Relaxed structures from a DFT study of these cases:
- tricarbonyl(trimethylenemethane)ruthenium adsorbed on a full inhibitor layer of ethanethiol (bound by EtSH → C2H5S* + ½ H2; 5.0 per nm²) on bare TiN(100)
- the reaction Ru(tmm)(CO)3 → Ru(tmm)(CO)2* + CO* (Ru(tmm)(CO)3 = tricarbonyl(trimethylenemethane)ruthenium) at a full inhibitor layer of ethanethiol (bound by EtSH → C2H5S* + ½ H2; 5.0 per nm²) on bare TiN(100)
- the reaction [C2H5S]* + Ru(tmm)(CO)3 → [C2H5S]Ru(tmm)(CO)2* + CO (Ru(tmm)(CO)3 = tricarbonyl(trimethylenemethane)ruthenium) at a full inhibitor layer of ethanethiol (bound by EtSH → C2H5S* + ½ H2; 5.0 per nm²) on bare TiN(100)
- tricarbonyl(trimethylenemethane)ruthenium adsorbed on a full inhibitor layer of ethanethiol (bound by EtSH → C2H5S* + ½ H2; 5.0 per nm²), less one molecule per cell, on bare TiN(100)
- the reaction [C2H5S]* + Ru(tmm)(CO)3 → [C2H5S]Ru(tmm)(CO)2* + CO (Ru(tmm)(CO)3 = tricarbonyl(trimethylenemethane)ruthenium) at a full inhibitor layer of ethanethiol (bound by EtSH → C2H5S* + ½ H2; 5.0 per nm²), less one molecule per cell, on bare TiN(100)
- the reaction Ru(tmm)(CO)3 → Ru(tmm)(CO)2* + CO* (Ru(tmm)(CO)3 = tricarbonyl(trimethylenemethane)ruthenium) at a full inhibitor layer of ethanethiol (bound by EtSH → C2H5S* + ½ H2; 5.0 per nm²), less one molecule per cell, on bare TiN(100)

They can include metastable forms and reference structures, such as a clean host or a free molecule. Learned potentials proposed many of the starting structures, and made any amorphous part.

A slab (C18H45N80S9Ti80), relaxed in r2SCAN+rVV10 with the first 80 atoms held:
232
Lattice="13.3585 0 0 0 13.3585 0 0 0 25" pbc="T T F"
N 0 0 6
N 6.679 0 6
Ti 4.676 0.668 6
Ti 11.355 0.668 6
N 2.672 1.336 6
N 9.351 1.336 6
Ti 0.668 2.004 6
Ti 7.347 2.004 6
N 5.343 2.672 6
N 12.023 2.672 6
Ti 3.34 3.34 6
Ti 10.019 3.34 6
N 1.336 4.008 6
N 8.015 4.008 6
Ti 6.011 4.676 6
Ti 12.691 4.676 6
N 4.008 5.343 6
N 10.687 5.343 6
Ti 2.004 6.011 6
Ti 8.683 6.011 6
N 0 6.679 6
N 6.679 6.679 6
Ti 4.676 7.347 6
Ti 11.355 7.347 6
N 2.672 8.015 6
N 9.351 8.015 6
Ti 0.668 8.683 6
Ti 7.347 8.683 6
N 5.343 9.351 6
N 12.023 9.351 6
Ti 3.34 10.019 6
Ti 10.019 10.019 6
N 1.336 10.687 6
N 8.015 10.687 6
Ti 6.011 11.355 6
Ti 12.691 11.355 6
N 4.008 12.023 6
N 10.687 12.023 6
Ti 2.004 12.691 6
Ti 8.683 12.691 6
Ti 0 0 8.112
Ti 6.679 0 8.112
N 4.676 0.668 8.112
N 11.355 0.668 8.112
Ti 2.672 1.336 8.112
Ti 9.351 1.336 8.112
N 0.668 2.004 8.112
N 7.347 2.004 8.112
Ti 5.343 2.672 8.112
Ti 12.023 2.672 8.112
N 3.34 3.34 8.112
N 10.019 3.34 8.112
Ti 1.336 4.008 8.112
Ti 8.015 4.008 8.112
N 6.011 4.676 8.112
N 12.691 4.676 8.112
Ti 4.008 5.343 8.112
Ti 10.687 5.343 8.112
N 2.004 6.011 8.112
N 8.683 6.011 8.112
Ti 0 6.679 8.112
Ti 6.679 6.679 8.112
N 4.676 7.347 8.112
N 11.355 7.347 8.112
Ti 2.672 8.015 8.112
Ti 9.351 8.015 8.112
N 0.668 8.683 8.112
N 7.347 8.683 8.112
Ti 5.343 9.351 8.112
Ti 12.023 9.351 8.112
N 3.34 10.019 8.112
N 10.019 10.019 8.112
Ti 1.336 10.687 8.112
Ti 8.015 10.687 8.112
N 6.011 11.355 8.112
N 12.691 11.355 8.112
Ti 4.008 12.023 8.112
Ti 10.687 12.023 8.112
N 2.004 12.691 8.112
N 8.683 12.691 8.112
N 0.003 0.007 10.229
Ti 11.323 0.64 10.211
Ti 4.681 0.682 10.226
N 2.674 1.339 10.234
Ti 7.347 1.999 10.246
Ti 0.679 2.051 10.203
N 12.022 2.674 10.244
Ti 3.357 3.337 10.225
Ti 10.029 3.356 10.238
N 1.341 4.01 10.248
Ti 6.024 4.668 10.229
Ti 12.696 4.702 10.227
N 4.01 5.34 10.245
Ti 1.99 5.993 10.227
Ti 8.675 6.008 10.239
Ti 4.678 7.334 10.235
Ti 0.668 8.703 10.237
Ti 7.354 8.677 10.222
N 5.343 9.342 10.247
Ti 3.336 10.004 10.214
Ti 10.011 10.055 10.238
Ti 12.662 11.345 10.23
Ti 6.003 11.356 10.229
Ti 2.028 12.679 10.199
Ti 8.702 12.664 10.236
N 9.348 1.332 10.264
N 5.352 2.669 10.26
N 8.023 4.001 10.251
N 10.69 5.351 10.262
N 0.005 6.697 10.275
N 6.679 6.677 10.256
Ti 11.358 7.342 10.265
N 2.667 8.005 10.256
N 9.357 8.02 10.259
N 12.013 9.353 10.269
N 1.335 10.694 10.268
N 8.001 10.684 10.252
N 4.01 12.02 10.256
N 10.687 12.022 10.273
N 6.686 13.355 10.25
Ti 13.351 0.01 12.19
Ti 2.681 1.342 12.234
Ti 12.037 2.702 12.244
Ti 4.007 5.327 12.246
Ti 6.649 0.006 12.264
N 4.67 0.659 12.346
N 11.416 0.672 12.256
N 0.668 1.99 12.285
N 7.363 1.987 12.35
N 3.347 3.332 12.324
N 10.02 3.309 12.345
Ti 8.028 4 12.266
N 6.024 4.68 12.306
N 12.717 4.69 12.304
N 2.023 5.957 12.271
N 8.681 6.016 12.331
Ti 0.028 6.7 12.325
Ti 9.348 7.994 12.263
N 0.638 8.743 12.311
N 7.351 8.689 12.287
Ti 5.332 9.33 12.253
N 3.353 9.962 12.269
N 9.961 10.034 12.283
Ti 1.4 10.709 12.329
N 5.967 11.357 12.306
N 12.72 11.418 12.3
N 1.98 12.741 12.253
N 8.672 12.662 12.284
Ti 9.394 1.301 12.365
N 4.654 7.333 12.359
N 11.356 7.359 12.408
Ti 2.65 8.014 12.405
Ti 12.024 9.398 12.385
Ti 3.988 12.018 12.385
Ti 5.361 2.673 12.499
Ti 1.326 3.993 12.479
Ti 10.705 5.331 12.481
Ti 6.66 6.688 12.487
Ti 7.976 10.689 12.469
Ti 10.677 12.018 12.727
H 7.394 13.266 14.506
S 9.963 0.268 14.634
H 2.886 2.017 14.585
H 7.338 4.289 14.59
H 8.557 8.42 14.619
S 11.326 10.306 14.599
S 2.955 11.682 14.606
H 5.815 12.415 14.649
H 1.257 1.287 14.741
H 11.739 1.932 14.677
S 1.756 7.737 14.651
S 1.157 3.688 14.835
S 10.733 4.85 14.805
S 6.621 7.013 14.834
S 7.681 10.889 14.83
H 7.842 2.59 14.917
S 5.444 2.829 14.865
H 3.089 5.753 14.942
H 9 6.703 14.93
H 3.85 9.481 14.877
H 13.267 11.668 15.006
C 1.929 2.061 15.133
H 12.779 6.061 15.141
C 6.832 12.488 15.054
C 7.152 3.389 15.204
C 8.332 7.52 15.219
C 11.424 1.114 15.338
H 12.243 0.39 15.391
H 11.377 7.109 15.368
C 2.964 6.677 15.521
H 3.921 7.204 15.53
C 3.917 10.397 15.475
H 4.966 10.696 15.504
C 11.784 6.119 15.595
H 0.134 10.024 15.578
C 12.781 10.854 15.553
C 6.774 12.905 16.512
H 6.222 0.486 16.601
C 2.215 1.814 16.603
H 10.301 2.409 16.644
H 2.658 0.822 16.725
C 11.117 1.69 16.708
C 7.347 3.774 16.658
C 8.508 7.861 16.687
H 8.368 4.138 16.803
H 2.357 9.795 16.843
H 6.653 4.568 16.94
H 1.583 5.77 16.913
C 2.516 6.335 16.93
H 9.526 8.218 16.865
C 3.39 10.145 16.876
H 11.616 12.053 16.93
H 7.78 13.041 16.909
H 2.912 2.558 16.986
H 7.816 8.648 16.986
C 12.39 11.284 16.955
H 11.997 2.215 17.089
C 11.887 5.89 17.091
H 6.266 12.142 17.106
H 1.294 1.863 17.186
H 7.184 2.914 17.311
H 12.339 4.919 17.3
H 8.332 6.979 17.306
H 10.84 0.905 17.413
H 3.275 5.72 17.42
H 3.997 9.38 17.369
H 12.511 6.664 17.545
H 2.368 7.239 17.523
H 11.999 10.44 17.524
H 3.431 11.055 17.478
H 13.262 11.682 17.482
H 10.903 5.921 17.561

A slab (C25H51N80O3RuS9Ti80), relaxed in r2SCAN+rVV10 with the first 80 atoms held:
249
Lattice="13.3585 0 0 0 13.3585 0 0 0 30" pbc="T T F"
N 0 0 6
N 6.679 0 6
Ti 4.676 0.668 6
Ti 11.355 0.668 6
N 2.672 1.336 6
N 9.351 1.336 6
Ti 0.668 2.004 6
Ti 7.347 2.004 6
N 5.343 2.672 6
N 12.023 2.672 6
Ti 3.34 3.34 6
Ti 10.019 3.34 6
N 1.336 4.008 6
N 8.015 4.008 6
Ti 6.011 4.676 6
Ti 12.691 4.676 6
N 4.008 5.343 6
N 10.687 5.343 6
Ti 2.004 6.011 6
Ti 8.683 6.011 6
N 0 6.679 6
N 6.679 6.679 6
Ti 4.676 7.347 6
Ti 11.355 7.347 6
N 2.672 8.015 6
N 9.351 8.015 6
Ti 0.668 8.683 6
Ti 7.347 8.683 6
N 5.343 9.351 6
N 12.023 9.351 6
Ti 3.34 10.019 6
Ti 10.019 10.019 6
N 1.336 10.687 6
N 8.015 10.687 6
Ti 6.011 11.355 6
Ti 12.691 11.355 6
N 4.008 12.023 6
N 10.687 12.023 6
Ti 2.004 12.691 6
Ti 8.683 12.691 6
Ti 0 0 8.112
Ti 6.679 0 8.112
N 4.676 0.668 8.112
N 11.355 0.668 8.112
Ti 2.672 1.336 8.112
Ti 9.351 1.336 8.112
N 0.668 2.004 8.112
N 7.347 2.004 8.112
Ti 5.343 2.672 8.112
Ti 12.023 2.672 8.112
N 3.34 3.34 8.112
N 10.019 3.34 8.112
Ti 1.336 4.008 8.112
Ti 8.015 4.008 8.112
N 6.011 4.676 8.112
N 12.691 4.676 8.112
Ti 4.008 5.343 8.112
Ti 10.687 5.343 8.112
N 2.004 6.011 8.112
N 8.683 6.011 8.112
Ti 0 6.679 8.112
Ti 6.679 6.679 8.112
N 4.676 7.347 8.112
N 11.355 7.347 8.112
Ti 2.672 8.015 8.112
Ti 9.351 8.015 8.112
N 0.668 8.683 8.112
N 7.347 8.683 8.112
Ti 5.343 9.351 8.112
Ti 12.023 9.351 8.112
N 3.34 10.019 8.112
N 10.019 10.019 8.112
Ti 1.336 10.687 8.112
Ti 8.015 10.687 8.112
N 6.011 11.355 8.112
N 12.691 11.355 8.112
Ti 4.008 12.023 8.112
Ti 10.687 12.023 8.112
N 2.004 12.691 8.112
N 8.683 12.691 8.112
N 0.008 0.007 10.223
Ti 11.33 0.639 10.202
Ti 4.712 0.653 10.228
N 2.685 1.336 10.246
N 9.362 1.336 10.243
Ti 0.683 2.047 10.211
Ti 7.356 1.96 10.229
N 12.031 2.679 10.241
Ti 3.354 3.337 10.236
Ti 10.038 3.362 10.225
Ti 12.703 4.713 10.226
N 4.015 5.334 10.234
Ti 2.01 5.987 10.245
Ti 8.683 6.02 10.236
Ti 0.652 8.68 10.2
Ti 3.355 10.001 10.22
Ti 10.001 10.056 10.241
N 1.332 10.69 10.242
Ti 12.651 11.352 10.215
Ti 2.04 12.685 10.188
Ti 8.676 12.682 10.244
N 5.36 2.661 10.264
N 1.346 4.011 10.252
N 8.022 3.999 10.251
Ti 6.016 4.676 10.255
N 10.694 5.353 10.26
N 0.003 6.693 10.276
N 6.679 6.677 10.28
Ti 4.679 7.329 10.261
Ti 11.347 7.345 10.26
N 2.667 8.003 10.28
N 9.344 8.029 10.257
Ti 7.321 8.676 10.259
N 5.339 9.347 10.266
N 12.002 9.358 10.261
N 7.992 10.686 10.265
Ti 5.994 11.381 10.25
N 4.007 12.017 10.256
N 10.677 12.025 10.278
N 6.688 13.352 10.276
Ti 0.001 0.006 12.185
N 11.439 0.685 12.236
Ti 2.663 1.338 12.248
Ti 12.048 2.697 12.24
Ti 8.035 4.017 12.249
N 0.63 8.748 12.198
Ti 1.362 10.69 12.241
N 1.975 12.703 12.234
N 4.682 0.631 12.286
Ti 9.386 1.323 12.334
N 0.679 1.988 12.318
N 7.425 1.985 12.276
N 3.361 3.304 12.334
N 10.026 3.317 12.313
N 12.715 4.7 12.31
Ti 4.04 5.309 12.283
N 2.01 5.979 12.29
N 8.688 6.011 12.32
Ti 9.342 8 12.275
Ti 5.275 9.312 12.339
N 3.306 9.995 12.285
N 9.949 10.037 12.3
N 5.938 11.376 12.289
N 12.722 11.418 12.278
N 8.689 12.699 12.258
Ti 5.377 2.612 12.372
Ti 1.332 4.01 12.448
N 6.046 4.644 12.359
Ti 0.02 6.726 12.371
Ti 6.685 6.687 12.441
N 4.662 7.324 12.378
N 11.353 7.368 12.41
Ti 2.627 7.986 12.399
N 7.331 8.69 12.358
Ti 11.996 9.404 12.373
Ti 7.975 10.697 12.385
Ti 10.715 5.337 12.47
Ti 3.987 12.04 12.454
Ti 6.689 0.006 12.728
Ti 10.678 12.04 12.67
H 9.337 7.218 14.483
S 1.139 8.011 14.535
O 4.74 9.187 14.53
S 9.946 0.353 14.567
O 4.335 4.826 14.602
S 11.327 10.418 14.574
S 7.175 11.464 14.6
H 1.759 1.54 14.687
S 5.868 1.664 14.65
H 11.665 2.076 14.713
S 3.044 12.254 14.684
H 8.124 2.518 14.782
H 6.906 3.821 14.846
S 1.19 3.864 14.843
S 10.656 4.772 14.781
C 3.51 5.599 14.814
H 8.391 8.73 14.825
H 3.202 2.545 14.946
H 13.143 11.956 14.944
S 7.097 6.71 15.076
C 7.172 2.827 15.225
H 12.799 5.755 15.158
C 8.624 7.715 15.165
H 12.235 0.503 15.307
C 11.39 1.197 15.309
C 2.165 2.387 15.259
C 4.917 8.549 15.498
H 0.17 10.336 15.491
C 12.746 11.097 15.495
C 11.847 5.808 15.69
H 11.518 6.847 15.659
H 4.951 11.342 15.845
H 9.298 11.611 15.755
C 8.268 11.465 16.063
H 1.324 6.314 16.243
C 1.535 7.384 16.205
C 4.074 11.909 16.152
H 2.606 7.516 16.36
C 9.258 7.735 16.541
H 10.163 8.348 16.517
H 8.185 10.453 16.459
H 4.43 12.877 16.515
H 8.013 0.136 16.661
C 11.065 1.661 16.718
C 2.111 2.054 16.739
H 10.296 2.434 16.693
C 7.306 2.901 16.735
H 2.959 10.195 16.834
H 2.694 1.15 16.932
H 9.511 6.723 16.857
Ru 5.643 7.618 16.924
C 12.348 11.481 16.908
H 11.5 12.167 16.909
H 7.998 3.711 16.983
H 5.188 4.776 17.008
H 13.024 8.135 17.022
H 1.084 1.88 17.066
H 12.475 4.308 17.095
C 12.012 5.295 17.109
C 7.842 12.503 17.076
H 7.694 1.976 17.155
H 11.956 2.087 17.184
H 6.347 3.107 17.213
H 3.555 5.6 17.224
C 0.735 8.158 17.243
C 3.274 11.17 17.208
H 10.709 0.836 17.337
H 2.526 2.869 17.335
H 8.576 8.158 17.275
H 1.043 9.203 17.282
H 6.788 12.412 17.338
C 4.627 5.62 17.387
H 13.185 11.966 17.419
H 12.062 10.598 17.483
H 2.381 11.73 17.496
H 11.049 5.215 17.619
H 12.651 5.961 17.691
C 6.418 9.146 17.658
H 8.429 12.397 17.992
H 3.884 11.008 18.102
H 0.884 7.727 18.238
H 7.139 5.591 18.268
O 6.727 10.011 18.357
C 5.123 6.34 18.506
C 6.537 6.417 18.624
H 3.35 7.593 18.56
C 4.415 7.567 18.753
H 6.969 7.03 19.406
H 4.764 8.223 19.543

A slab (C25H51N80O3RuS9Ti80), relaxed in r2SCAN+rVV10 with the first 80 atoms held:
249
Lattice="13.3585 0 0 0 13.3585 0 0 0 30" pbc="T T F"
N 0 0 6
N 6.679 0 6
Ti 4.676 0.668 6
Ti 11.355 0.668 6
N 2.672 1.336 6
N 9.351 1.336 6
Ti 0.668 2.004 6
Ti 7.347 2.004 6
N 5.343 2.672 6
N 12.023 2.672 6
Ti 3.34 3.34 6
Ti 10.019 3.34 6
N 1.336 4.008 6
N 8.015 4.008 6
Ti 6.011 4.676 6
Ti 12.691 4.676 6
N 4.008 5.343 6
N 10.687 5.343 6
Ti 2.004 6.011 6
Ti 8.683 6.011 6
N 0 6.679 6
N 6.679 6.679 6
Ti 4.676 7.347 6
Ti 11.355 7.347 6
N 2.672 8.015 6
N 9.351 8.015 6
Ti 0.668 8.683 6
Ti 7.347 8.683 6
N 5.343 9.351 6
N 12.023 9.351 6
Ti 3.34 10.019 6
Ti 10.019 10.019 6
N 1.336 10.687 6
N 8.015 10.687 6
Ti 6.011 11.355 6
Ti 12.691 11.355 6
N 4.008 12.023 6
N 10.687 12.023 6
Ti 2.004 12.691 6
Ti 8.683 12.691 6
Ti 0 0 8.112
Ti 6.679 0 8.112
N 4.676 0.668 8.112
N 11.355 0.668 8.112
Ti 2.672 1.336 8.112
Ti 9.351 1.336 8.112
N 0.668 2.004 8.112
N 7.347 2.004 8.112
Ti 5.343 2.672 8.112
Ti 12.023 2.672 8.112
N 3.34 3.34 8.112
N 10.019 3.34 8.112
Ti 1.336 4.008 8.112
Ti 8.015 4.008 8.112
N 6.011 4.676 8.112
N 12.691 4.676 8.112
Ti 4.008 5.343 8.112
Ti 10.687 5.343 8.112
N 2.004 6.011 8.112
N 8.683 6.011 8.112
Ti 0 6.679 8.112
Ti 6.679 6.679 8.112
N 4.676 7.347 8.112
N 11.355 7.347 8.112
Ti 2.672 8.015 8.112
Ti 9.351 8.015 8.112
N 0.668 8.683 8.112
N 7.347 8.683 8.112
Ti 5.343 9.351 8.112
Ti 12.023 9.351 8.112
N 3.34 10.019 8.112
N 10.019 10.019 8.112
Ti 1.336 10.687 8.112
Ti 8.015 10.687 8.112
N 6.011 11.355 8.112
N 12.691 11.355 8.112
Ti 4.008 12.023 8.112
Ti 10.687 12.023 8.112
N 2.004 12.691 8.112
N 8.683 12.691 8.112
N 0 0.01 10.221
Ti 11.326 0.637 10.206
Ti 4.711 0.65 10.226
N 2.683 1.339 10.234
N 9.358 1.334 10.248
Ti 7.353 1.959 10.234
Ti 0.676 2.051 10.204
N 12.025 2.681 10.241
Ti 3.36 3.345 10.229
Ti 10.033 3.358 10.225
N 1.344 4.012 10.246
Ti 12.699 4.715 10.222
N 4.016 5.335 10.241
Ti 2.004 5.989 10.24
Ti 8.686 6.02 10.234
Ti 0.657 8.702 10.215
Ti 3.345 9.996 10.219
Ti 10.004 10.06 10.244
Ti 12.665 11.349 10.227
Ti 6.003 11.374 10.239
Ti 2.021 12.675 10.179
Ti 8.67 12.684 10.25
N 5.359 2.659 10.26
N 8.021 3.997 10.255
Ti 6.019 4.67 10.256
N 10.694 5.355 10.258
N 0.007 6.698 10.28
N 6.682 6.672 10.279
Ti 4.682 7.324 10.251
Ti 11.354 7.35 10.266
N 2.666 8.002 10.269
N 9.349 8.029 10.257
Ti 7.327 8.674 10.258
N 5.339 9.342 10.258
N 12.005 9.361 10.264
N 1.335 10.692 10.265
N 7.995 10.685 10.264
N 4.003 12.013 10.259
N 10.678 12.026 10.281
N 6.684 13.351 10.273
Ti 13.354 0.015 12.184
N 11.433 0.689 12.243
Ti 2.659 1.348 12.219
Ti 12.037 2.706 12.242
N 0.636 8.761 12.229
N 1.973 12.745 12.188
N 4.654 0.611 12.293
Ti 9.375 1.322 12.343
N 0.672 1.992 12.299
N 7.413 1.983 12.306
N 3.36 3.304 12.327
N 10.019 3.317 12.31
Ti 8.038 4.016 12.252
N 12.718 4.704 12.299
Ti 4.031 5.325 12.291
N 2.024 5.963 12.294
N 8.694 6.009 12.317
Ti 9.347 8.002 12.278
Ti 5.293 9.294 12.329
N 3.328 9.967 12.273
N 9.949 10.041 12.292
N 5.936 11.371 12.275
N 12.726 11.424 12.3
N 8.676 12.694 12.269
Ti 5.38 2.614 12.368
Ti 1.33 3.995 12.421
N 6.036 4.64 12.386
Ti 0.024 6.717 12.369
Ti 6.696 6.674 12.433
N 4.664 7.315 12.356
N 11.361 7.368 12.411
Ti 2.631 7.995 12.376
N 7.335 8.687 12.358
Ti 12.013 9.409 12.375
Ti 1.388 10.71 12.356
Ti 7.96 10.704 12.386
Ti 3.976 12.016 12.378
Ti 10.717 5.338 12.459
Ti 10.674 12.036 12.681
Ti 6.665 13.353 12.751
O 4.029 5.172 14.531
H 9.44 7.181 14.453
S 1.246 7.909 14.536
O 4.931 9.07 14.464
S 2.607 11.893 14.532
S 9.932 0.32 14.565
S 5.682 1.541 14.617
S 11.258 10.359 14.571
S 7.101 11.479 14.606
H 1.058 1.333 14.777
H 2.751 1.898 14.797
H 11.729 1.952 14.782
S 1.17 3.728 14.818
S 10.708 4.711 14.761
H 8.493 8.697 14.781
H 12.856 5.676 15.137
S 7.204 6.678 15.076
C 8.729 7.685 15.131
C 1.749 2.053 15.226
H 6.866 3.557 15.208
C 3.718 4.293 15.206
H 13.096 11.784 15.21
C 11.36 1.114 15.384
H 7.902 2.129 15.359
H 12.157 0.37 15.466
C 5.087 8.488 15.472
C 6.904 2.523 15.569
H 11.588 6.784 15.636
C 11.905 5.741 15.67
H 13.321 10.132 15.745
C 12.586 10.938 15.678
H 9.246 11.602 15.708
H 2.947 9.913 15.829
C 3.276 10.946 15.946
H 4.363 10.976 15.873
C 8.224 11.465 16.042
H 1.502 6.061 16.075
C 1.787 7.115 16.089
H 2.875 7.174 16.14
H 8.143 10.448 16.425
C 9.375 7.731 16.501
H 10.292 8.323 16.451
H 8.068 0.13 16.705
C 1.822 1.86 16.727
H 10.201 2.413 16.659
C 10.954 1.629 16.755
H 9.608 6.724 16.845
Ru 5.809 7.628 16.938
H 2.123 0.837 16.952
H 5.444 4.814 17.023
C 12.021 11.299 17.041
H 11.234 12.05 16.958
C 6.584 2.472 17.054
H 12.512 4.237 17.078
C 12.064 5.231 17.09
H 0.072 7.94 17.133
C 7.842 12.492 17.082
H 0.848 2.046 17.186
H 2.546 2.546 17.168
H 5.563 2.805 17.244
H 8.707 8.191 17.226
H 11.819 2.056 17.266
H 3.788 5.594 17.253
C 1.153 7.849 17.263
C 2.828 11.51 17.281
H 1.74 11.59 17.343
H 6.781 12.439 17.331
H 10.548 0.828 17.374
H 6.674 1.461 17.445
C 4.86 5.639 17.404
H 1.561 8.857 17.363
H 11.589 10.423 17.529
H 3.257 12.497 17.453
H 7.268 3.119 17.61
H 11.101 5.165 17.6
H 12.714 5.888 17.671
C 6.541 9.175 17.686
H 12.804 11.699 17.691
H 8.411 12.329 18.001
H 3.169 10.853 18.087
H 1.334 7.314 18.2
H 7.37 5.648 18.268
O 6.816 10.03 18.412
C 5.343 6.354 18.534
C 6.754 6.46 18.637
H 3.536 7.554 18.606
C 4.603 7.561 18.788
H 7.187 7.086 19.408
H 4.941 8.23 19.57
